Relaxed surfaces of W (Im-3m)

Miller indices refer to the conventional cell with roughly a = 3.2 Å. A slab's termination, or an adsorbate's site, needn't be the most stable one. Unless it was free, the lattice is the bulk crystal's, which may come from another functional.

A (110) slab with H2O added as an adsorbate (H2OW24), relaxed in r2SCAN with the first 12 atoms held:
27
Lattice="3.6591 5.1747 0 -6.4034 2.5874 0 0 0 21.4622" pbc="T T F"
W 0 0 6.191
W -3.659 2.587 6.191
W -0.915 2.587 6.191
W 1.83 2.587 6.191
W -1.83 5.175 6.191
W 0.915 5.175 6.191
W -1.83 1.294 8.355
W 0.915 1.294 8.355
W -2.744 3.881 8.355
W 0 3.881 8.355
W 2.744 3.881 8.355
W -0.915 6.468 8.355
W -0.011 0.01 10.604
W -3.647 2.576 10.61
W -0.916 2.59 10.609
W 1.826 2.588 10.595
W -1.824 5.172 10.602
W 0.913 5.175 10.609
W -3.667 6.455 12.748
W -5.472 3.888 12.75
W -2.737 3.891 12.761
W 0.003 3.88 12.776
W -0.932 6.467 12.765
W -1.835 1.296 12.888
O -1.805 1.284 15.168
H -0.945 1.671 15.393
H 1.901 5.519 15.401

A (110) slab with NH3 added as an adsorbate (H3NW24), relaxed in r2SCAN with the first 12 atoms held:
28
Lattice="3.6591 5.1747 0 -6.4034 2.5874 0 0 0 21.4622" pbc="T T F"
W 0 0 6.191
W -3.659 2.587 6.191
W -0.915 2.587 6.191
W 1.83 2.587 6.191
W -1.83 5.175 6.191
W 0.915 5.175 6.191
W -1.83 1.294 8.355
W 0.915 1.294 8.355
W -2.744 3.881 8.355
W 0 3.881 8.355
W 2.744 3.881 8.355
W -0.915 6.468 8.355
W -0.014 0.012 10.609
W -3.645 2.576 10.609
W -0.913 2.59 10.608
W 1.825 2.589 10.597
W -1.825 5.174 10.596
W 0.913 5.172 10.608
W -5.472 3.887 12.758
W -2.737 3.894 12.754
W -0.001 3.883 12.771
W 2.735 3.869 12.754
W -0.934 6.465 12.758
W -1.829 1.293 12.917
N -1.815 1.285 15.194
H -1.045 0.708 15.519
H -1.693 2.227 15.548
H 0.975 6.076 15.549
